Relaxed structures from a DFT study of interstitial H in amorphous In-Ga oxide (In:Ga = 2:1)

They can include metastable forms and reference structures, such as a clean host or a free molecule. Learned potentials proposed many of the starting structures, and made any amorphous part.

A periodic cell (Ga24HIn48O108, charge -1), relaxed in HSE06:
181
Lattice="13.2038 0 0 0 13.2038 0 0 0 13.2038" pbc="T T T"
O 11.932 0.452 0.002
In 2.32 1.504 0.095
In 4.034 5.553 0.064
O 0.188 5.702 0.143
O 8.267 7.435 0.072
In 7.456 5.527 0.239
In 7.332 9.216 0.273
In 5.392 2.458 0.393
O 8.826 0.711 0.514
Ga 4.732 10.887 0.557
O 10.331 5.795 0.678
O 2.944 10.393 0.723
O 5.688 4.419 0.792
Ga 12.192 2.047 0.904
In 10.171 7.829 0.878
In 12.466 10.221 0.877
O 8.381 3.785 0.977
H 9.436 9.642 0.987
In 10.42 12.623 1.104
O 12.133 8.255 1.248
Ga 1.939 11.885 1.204
O 3.434 2.748 1.329
Ga 2.871 8.647 1.319
O 6.13 0.959 1.642
In 0.002 6.605 1.933
O 2.663 0.168 2.064
In 10.059 4.303 2.144
O 3.747 5.378 2.142
O 6.628 6.49 2.081
O 0.651 11.14 2.224
O 11.164 11.012 2.335
O 7.299 9.274 2.408
O 5.107 11.18 2.353
O 11.769 0.581 2.475
O 11.831 3.075 2.475
O 1.454 8.107 2.461
O 8.805 12.293 2.562
In 8.007 0.967 2.679
Ga 2.737 3.76 2.731
O 4.091 8.408 2.685
Ga 5.561 5.157 2.758
In 9.22 10.268 2.869
In 4.761 13.11 2.905
O 11.749 5.619 3.006
O 9.639 8.044 3.041
Ga 7.897 7.355 3.089
O 1.439 5.237 3.178
O 1.377 2.562 3.321
O 9.389 2.32 3.375
O 8.845 5.583 3.477
In 2.985 6.83 3.584
In 12.472 12.136 3.628
O 6.615 3.954 3.66
In 5.567 9.536 3.718
Ga 2.054 0.939 3.77
Ga 11.057 1.663 3.834
In 13.055 4.039 3.994
O 6.343 0.585 4.229
O 3.867 3.254 4.19
In 0.858 9.253 4.188
O 4.685 5.894 4.439
In 10.631 6.55 4.536
O 3.558 0.217 4.589
O 7.024 7.968 4.654
In 5.764 2.497 4.844
O 0.841 13.197 4.783
Ga 8.041 4.552 4.896
O 12.35 7.954 4.934
O 9.703 10.387 4.918
O 12.61 10.509 4.856
O 11.236 0.036 5.018
O 2.418 10.299 5.098
O 6.641 10.896 5.054
O 12.019 2.554 5.219
O 1.96 7.651 5.215
O 12.222 5.282 5.526
O 4.759 8.55 5.612
Ga 11.243 9.358 5.55
Ga 5.679 6.913 5.671
Ga 6.838 12.627 5.66
O 7.585 2.947 5.848
O 9.603 5.068 5.827
O 8.452 0.281 5.927
In 3.579 4.431 5.88
In 7.989 9.442 5.903
O 7.076 5.71 6.143
O 9.81 7.968 6.055
In 2.446 12.151 6.139
O 1.585 4.637 6.17
In 0.455 6.571 6.197
In 10.02 12.143 6.333
In 12.709 0.775 6.425
Ga 3.159 9.069 6.376
O 4.897 2.899 6.777
In 11.113 3.946 6.804
O 4.651 5.827 7.033
Ga 8.38 1.815 7.122
O 11.231 10.268 7.18
O 5.967 13.13 7.242
O 8.503 11.029 7.313
O 3.064 0.535 7.431
In 8.848 6.557 7.411
O 10.137 2.264 7.539
O 3.334 10.646 7.45
O 0.741 12.384 7.475
Ga 4.696 1.216 7.681
O 0.656 1.99 7.663
O 7.677 8.429 7.742
Ga 1.087 3.776 7.81
In 6.202 4.479 7.799
O 2.671 7.966 7.821
O 11.32 12.978 7.855
O 13.171 7.268 8.043
O 12.664 4.466 8.157
O 10.143 5.108 8.359
O 7.478 3.025 8.51
In 9.72 9.575 8.479
In 12.542 11.282 8.585
O 8.331 0.557 8.674
O 2.571 4.362 8.729
In 3.7 6.328 8.823
In 7.26 11.923 8.828
O 7.487 5.768 8.888
In 1.56 0.525 8.956
O 10.116 7.658 9.122
Ga 1.273 8.104 9.072
O 5.757 10.438 9.091
Ga 3.932 10.698 9.145
In 10.367 1.105 9.311
In 11.822 6.061 9.263
Ga 6.796 8.857 9.362
O 4.887 1.73 9.481
O 0.645 9.769 9.556
O 5.063 4.844 9.698
O 5.263 7.67 9.666
In 8.864 4.428 9.855
O 8.278 10.293 9.883
O 11.139 10.36 9.901
O 3.107 12.325 9.912
In 7.122 1.72 10.07
In 3.555 3.352 10.33
O 2.413 7.134 10.3
O 1.794 2.034 10.424
O 0.144 12.39 10.36
O 12.095 1.553 10.505
Ga 6.39 6.155 10.523
O 9.163 2.502 10.616
O 6.538 12.922 10.61
O 12.928 7.169 10.696
O 7.604 7.769 10.69
O 3.316 9.894 10.696
Ga 9.401 7.424 10.88
O 10.184 12.868 10.851
In 4.506 0.129 11.027
O 12.998 4.441 10.962
O 10.274 5.744 10.973
In 12.297 9.076 11.077
Ga 0.183 2.66 11.152
In 1.644 11.115 11.203
O 7.515 4.899 11.439
In 9.635 10.876 11.413
In 4.19 8.214 11.513
Ga 11.933 13.086 11.472
In 1.252 5.946 11.604
O 2.852 4.607 11.89
O 10.358 8.638 11.911
O 4.013 1.87 12.064
O 5.42 6.585 12.131
O 6.893 1.857 12.191
O 0.469 9.886 12.412
In 11.593 5.01 12.475
In 8.995 2.526 12.687
O 8.012 11.085 12.782
O 11.191 11.277 12.759
O 1.906 12.677 12.753
In 7.132 12.956 12.788
O 5.373 9.415 12.927
O 5.055 12.456 12.902
O 0.524 2.446 13.044
O 10.968 3.121 13.141
O 2.937 7.452 13.137

A periodic cell (Ga24HIn48O108, charge -1), relaxed in r2SCAN:
181
Lattice="13.2038 0 0 0 13.2038 0 0 0 13.2038" pbc="T T T"
O 8.973 0.297 0.022
In 4.086 5.517 0.01
In 7.166 8.95 0.023
O 12.109 0.443 0.061
O 11.054 2.975 0.052
O 13.202 5.728 0.113
In 2.405 1.421 0.234
In 7.691 5.353 0.26
In 5.47 2.404 0.369
O 9.937 5.463 0.51
Ga 4.685 10.833 0.591
O 5.769 4.386 0.703
O 2.898 10.323 0.706
In 12.366 10.225 0.845
In 10.303 7.494 0.974
Ga 12.392 2.024 1.069
O 8.382 3.361 1.171
O 12.163 8.253 1.234
Ga 1.866 11.792 1.173
In 10.522 12.824 1.163
Ga 2.829 8.569 1.271
O 6.324 0.932 1.602
O 3.647 2.525 1.563
O 6.719 6.417 1.887
In 0.058 6.545 1.973
O 2.62 0.049 2.05
O 3.76 5.275 2.084
O 7.144 9.185 2.186
O 0.597 11.025 2.225
In 10.104 4.316 2.268
O 11.007 11.127 2.277
H 8.253 11.875 2.344
O 5.057 11.194 2.366
O 1.471 8.04 2.463
O 12.331 0.746 2.585
O 11.888 3.191 2.592
O 4.096 8.35 2.597
O 9.699 0.877 2.677
Ga 5.647 5.122 2.657
O 11.388 6.034 2.665
In 7.913 1.915 2.771
Ga 2.837 3.719 2.786
O 9.535 8.303 2.801
In 9.009 10.388 2.833
In 4.876 13.181 2.861
Ga 7.814 7.46 2.976
O 1.41 5.207 3.158
O 1.475 2.501 3.285
O 6.64 3.74 3.503
O 8.744 5.804 3.496
In 3.063 6.762 3.598
In 12.505 12.139 3.612
Ga 2.07 0.837 3.722
In 5.511 9.541 3.671
Ga 11.011 1.666 3.794
O 9.367 3.125 3.923
In 0.835 9.225 4.133
O 6.368 0.758 4.24
In 0.054 3.84 4.175
O 4.931 5.992 4.201
O 3.792 3.449 4.402
O 3.636 0.269 4.547
In 10.561 6.633 4.505
O 7.015 8.091 4.58
Ga 8.197 4.467 4.836
O 12.591 10.506 4.825
O 0.914 13.139 4.831
In 5.617 2.569 4.942
O 12.302 7.97 4.894
O 9.656 10.459 4.865
O 11.235 0.006 4.972
O 6.632 10.987 4.971
O 2.405 10.258 5.051
O 1.938 7.571 5.193
O 12.019 2.483 5.292
O 12.141 5.275 5.269
Ga 11.197 9.409 5.513
Ga 5.714 6.91 5.583
O 4.719 8.517 5.574
Ga 6.83 12.719 5.612
O 8.434 0.382 5.942
O 9.595 5.199 5.859
In 7.949 9.516 5.885
O 7.427 3.091 6.009
O 9.773 8.046 6.012
O 1.322 4.442 6.066
O 7.103 5.773 6.117
In 0.345 6.537 6.129
In 2.441 12.125 6.128
In 3.344 4.222 6.295
Ga 3.113 9.026 6.342
In 9.984 12.19 6.318
In 12.696 0.711 6.416
In 11.051 3.967 6.724
O 4.856 2.837 6.919
O 4.6 5.786 6.912
Ga 8.327 1.862 7.184
O 11.183 10.291 7.16
O 5.951 13.106 7.241
O 8.466 11.077 7.293
O 3.008 0.554 7.414
In 8.792 6.603 7.405
O 3.331 10.623 7.401
O 0.724 12.335 7.473
O 10.092 2.315 7.55
In 6.257 4.482 7.711
O 7.672 8.481 7.747
Ga 4.667 1.139 7.75
O 0.506 1.938 7.773
Ga 0.913 3.705 7.843
O 2.603 7.955 7.804
O 11.298 12.993 7.846
O 13.066 7.326 7.947
O 12.582 4.584 8.073
O 10.08 5.133 8.347
O 2.586 4.243 8.464
In 9.681 9.59 8.482
O 7.475 3.063 8.62
In 12.5 11.265 8.591
O 8.316 0.585 8.706
In 3.75 6.397 8.74
In 7.228 11.953 8.817
O 7.434 5.816 8.908
In 1.517 0.48 8.986
Ga 1.179 8.048 9.075
O 5.726 10.456 9.07
Ga 3.903 10.695 9.105
In 11.717 6.159 9.233
O 10.038 7.684 9.223
In 10.423 1.155 9.314
Ga 6.78 8.906 9.372
O 4.882 1.681 9.535
O 0.612 9.752 9.547
O 5.01 4.856 9.649
O 5.259 7.693 9.609
In 8.843 4.436 9.864
O 8.246 10.334 9.884
O 11.101 10.334 9.911
O 3.104 12.315 9.885
In 7.142 1.696 10.139
In 3.561 3.343 10.286
O 2.414 7.055 10.253
O 0.151 12.387 10.345
O 1.833 2.046 10.398
Ga 6.365 6.178 10.515
O 12.141 1.554 10.598
O 9.251 2.529 10.648
O 13.007 7.201 10.583
O 3.254 9.863 10.622
O 6.52 12.866 10.66
O 7.544 7.861 10.774
O 10.261 12.854 10.75
O 13.034 4.387 10.963
O 10.293 5.77 10.988
In 4.479 0.096 11.069
Ga 9.355 7.457 11.054
In 12.28 9.076 11.101
Ga 0.265 2.618 11.245
In 1.622 11.086 11.186
O 7.499 4.92 11.442
In 4.063 8.173 11.441
In 9.609 10.938 11.431
Ga 11.949 13.048 11.524
In 1.227 5.944 11.65
O 2.834 4.564 11.877
O 10.42 8.636 12.047
O 4.011 1.856 12.111
O 5.379 6.645 12.081
O 6.969 1.821 12.214
In 11.525 4.828 12.431
O 0.482 9.854 12.437
In 9.127 2.28 12.713
O 11.244 11.345 12.685
O 1.923 12.63 12.734
O 5.221 9.386 12.843
O 8.005 10.838 12.83
In 7.107 12.784 12.839
O 5.012 12.431 12.969
O 0.667 2.487 13.146
O 2.82 7.345 13.093
O 8.437 7.385 13.152

A periodic cell (Ga24HIn48O108, charge -1), relaxed in HSE06:
181
Lattice="13.2038 0 0 0 13.2038 0 0 0 13.2038" pbc="T T T"
O 12.024 0.465 0.045
O 11.032 3.007 0.028
In 4.079 5.523 0.014
O 8.925 0.334 0.066
O 0.01 5.742 0.097
In 7.171 8.98 0.072
In 2.382 1.447 0.22
In 7.693 5.378 0.256
In 5.436 2.419 0.368
O 9.961 5.514 0.529
Ga 4.7 10.854 0.606
O 5.767 4.398 0.701
O 2.915 10.348 0.735
In 12.374 10.24 0.83
In 10.289 7.543 0.937
Ga 12.35 2.03 1.044
O 8.401 3.405 1.144
O 12.152 8.264 1.199
Ga 1.882 11.828 1.158
In 10.483 12.836 1.171
Ga 2.828 8.593 1.294
O 3.566 2.627 1.488
O 6.248 1.056 1.707
O 6.757 6.411 1.904
In 0.058 6.559 1.948
O 2.626 0.09 2.035
O 3.773 5.307 2.09
O 7.138 9.192 2.21
O 0.574 11.096 2.162
O 10.992 11.141 2.244
In 10.12 4.356 2.27
H 8.251 11.855 2.331
O 5.071 11.207 2.382
O 1.454 8.051 2.47
O 12.294 0.742 2.569
O 11.877 3.188 2.573
O 4.073 8.383 2.637
O 9.663 0.888 2.692
In 7.915 1.982 2.729
Ga 5.651 5.139 2.656
O 11.435 6.029 2.708
Ga 2.821 3.738 2.797
O 9.534 8.327 2.757
In 9.027 10.394 2.846
In 4.886 13.171 2.919
Ga 7.839 7.467 2.991
O 1.408 5.186 3.136
O 1.489 2.497 3.352
O 6.659 3.773 3.513
O 8.782 5.834 3.525
In 3.073 6.76 3.594
In 12.495 12.131 3.59
Ga 2.046 0.811 3.724
In 5.527 9.543 3.68
Ga 11.004 1.655 3.78
O 9.361 3.159 3.891
In 0.036 3.828 4.157
O 4.939 6.011 4.198
In 0.829 9.156 4.197
O 6.309 0.745 4.319
O 3.824 3.459 4.396
In 10.597 6.601 4.541
O 3.576 0.176 4.551
O 7.024 8.096 4.586
O 12.548 10.448 4.724
Ga 8.215 4.479 4.84
O 0.882 13.112 4.825
In 5.654 2.602 4.947
O 9.643 10.446 4.872
O 12.312 7.936 4.965
O 6.624 10.98 5.004
O 11.231 13.185 4.966
O 2.348 10.223 5.123
O 1.94 7.511 5.186
O 11.995 2.466 5.274
O 12.159 5.237 5.296
Ga 11.186 9.39 5.514
Ga 5.723 6.908 5.584
O 4.736 8.52 5.588
Ga 6.811 12.712 5.652
O 9.61 5.186 5.88
In 7.947 9.514 5.893
O 8.421 0.366 5.976
O 7.45 3.097 6.011
O 9.775 8.032 6.001
O 1.342 4.424 6.071
O 7.108 5.774 6.127
In 0.371 6.488 6.138
In 2.436 12.119 6.139
In 3.356 4.205 6.296
In 9.979 12.186 6.313
In 12.686 0.696 6.402
Ga 3.154 9.047 6.378
In 11.051 3.944 6.742
O 4.868 2.826 6.912
O 4.603 5.769 6.917
O 11.199 10.283 7.149
Ga 8.325 1.86 7.195
O 8.484 11.066 7.3
O 5.948 13.09 7.285
O 3.015 0.538 7.429
In 8.8 6.596 7.41
O 3.374 10.644 7.414
O 0.725 12.327 7.476
O 10.085 2.308 7.572
O 0.516 1.911 7.738
In 6.257 4.486 7.718
O 7.686 8.474 7.74
Ga 4.669 1.137 7.762
Ga 0.919 3.677 7.829
O 2.632 7.96 7.807
O 11.294 12.981 7.834
O 13.12 7.25 7.962
O 12.578 4.53 8.089
O 10.085 5.127 8.361
O 2.586 4.215 8.455
In 9.701 9.587 8.47
O 7.46 3.058 8.619
In 12.507 11.261 8.585
O 8.305 0.587 8.723
In 3.774 6.407 8.744
In 7.247 11.944 8.82
O 7.441 5.8 8.905
In 1.518 0.477 8.977
Ga 1.202 8.039 9.067
O 5.75 10.451 9.091
Ga 3.93 10.706 9.123
In 11.734 6.13 9.229
O 10.06 7.678 9.187
In 10.404 1.129 9.316
Ga 6.797 8.895 9.363
O 4.87 1.693 9.544
O 0.616 9.733 9.53
O 5.006 4.86 9.642
O 5.266 7.696 9.617
In 8.841 4.431 9.864
O 8.273 10.323 9.872
O 11.125 10.316 9.893
O 3.119 12.316 9.903
In 7.124 1.705 10.136
O 2.415 7.046 10.246
In 3.543 3.351 10.272
O 0.15 12.377 10.342
O 1.809 2.055 10.374
Ga 6.371 6.181 10.518
O 12.119 1.527 10.58
O 9.224 2.526 10.649
O 12.994 7.183 10.587
O 3.259 9.863 10.625
O 6.502 12.872 10.635
O 7.566 7.835 10.738
O 10.237 12.83 10.75
O 13.019 4.378 10.972
O 10.293 5.769 10.984
Ga 9.37 7.455 11.003
In 4.473 0.111 11.084
In 12.302 9.064 11.086
Ga 0.232 2.603 11.224
In 1.625 11.089 11.176
O 7.511 4.934 11.447
In 9.64 10.891 11.416
In 4.073 8.184 11.457
Ga 11.926 13.025 11.52
In 1.221 5.922 11.622
O 2.843 4.583 11.863
O 10.42 8.635 12.005
O 3.993 1.854 12.111
O 5.363 6.641 12.071
O 6.937 1.809 12.213
In 11.525 4.855 12.435
O 0.479 9.867 12.413
In 9.111 2.295 12.704
O 11.256 11.341 12.665
O 1.948 12.645 12.716
In 7.135 12.758 12.736
O 8.027 10.833 12.798
O 5.24 9.407 12.858
O 5.067 12.437 12.97
O 0.627 2.455 13.119
O 2.852 7.377 13.113
O 8.418 7.415 13.155
